Relaxed point defects in Zr6ON (R32)

Each is one defect in a periodic cell, named by the atoms that it adds and removes. Nearby atoms may have rearranged, and its site needn't be the most stable one. Unless it was free, the lattice is the bulk crystal's, which may come from another functional.

One interstitial Zn atom (N8O8ZnZr48), relaxed in r2SCAN with the lattice free:
65
Lattice="-5.6936 -9.8616 0 -5.6936 9.8616 0 0 -26.2976 -10.4873" pbc="T T T"
O -5.709 -32.873 -9.207
O -8.523 -27.918 -9.202
O -2.833 -27.878 -9.207
O -5.639 -23.004 -9.207
Zn -8.523 -21.344 -9.104
Zr -4.655 -24.599 -7.871
Zr -4.793 -21.301 -7.884
Zr -1.873 -19.645 -7.86
Zr -10.424 -18.135 -7.884
Zr -4.683 -18.09 -7.86
Zr -7.637 -16.366 -7.871
Zr -1.932 -16.434 -7.86
Zr -4.657 -14.733 -7.884
Zr -7.583 -13.204 -7.871
Zr -7.408 -23.211 -7.776
Zr -7.463 -19.445 -7.776
Zr -5.004 -11.514 -7.776
N -5.646 -19.685 -6.562
N -8.523 -14.769 -6.562
N -2.831 -14.803 -6.562
N -5.704 -9.82 -6.562
Zr -6.671 -21.247 -5.267
Zr -3.824 -19.761 -5.25
Zr -9.506 -16.354 -5.263
Zr -3.808 -16.342 -5.25
Zr -6.658 -14.828 -5.263
Zr -9.404 -13.125 -5.263
Zr -3.671 -13.134 -5.267
Zr -3.839 -9.927 -5.267
Zr -6.549 -8.204 -5.25
Zr -6.501 -18.026 -5.225
Zr -6.713 -11.39 -5.225
Zr -6.661 -5.03 -5.225
N -5.674 -16.385 -3.931
N -8.548 -11.495 -3.931
N -2.829 -11.482 -3.948
N -5.653 -6.567 -3.931
Zr -4.759 -14.774 -2.676
Zr -4.67 -11.545 -2.663
Zr -1.963 -9.857 -2.663
Zr -4.716 -8.165 -2.676
Zr -7.548 -3.183 -2.663
Zr -4.707 -1.645 -2.676
Zr -7.559 -13.061 -2.646
Zr -7.669 -9.865 -2.632
Zr -10.396 -8.1 -2.632
Zr -7.504 -6.62 -2.632
Zr -1.832 -6.596 -2.646
Zr -4.79 -4.927 -2.646
O -5.653 -13.113 -1.34
O -8.523 -8.195 -1.32
O -2.83 -8.221 -1.34
O -5.698 -3.251 -1.34
Zr -3.925 -6.704 -0.12
Zr -3.837 -3.061 -0.12
Zr -6.419 4.904 -0.12
Zr -6.669 -8.176 -0.012
Zr -6.597 -4.881 -0.013
Zr -9.471 -3.216 -0.017
Zr -6.667 -1.644 -0.017
Zr -9.431 -0.001 -0.017
Zr -3.74 0.052 -0.012
Zr -6.663 1.678 -0.013
Zr -3.772 3.263 -0.012
Zr -6.616 8.203 -0.013
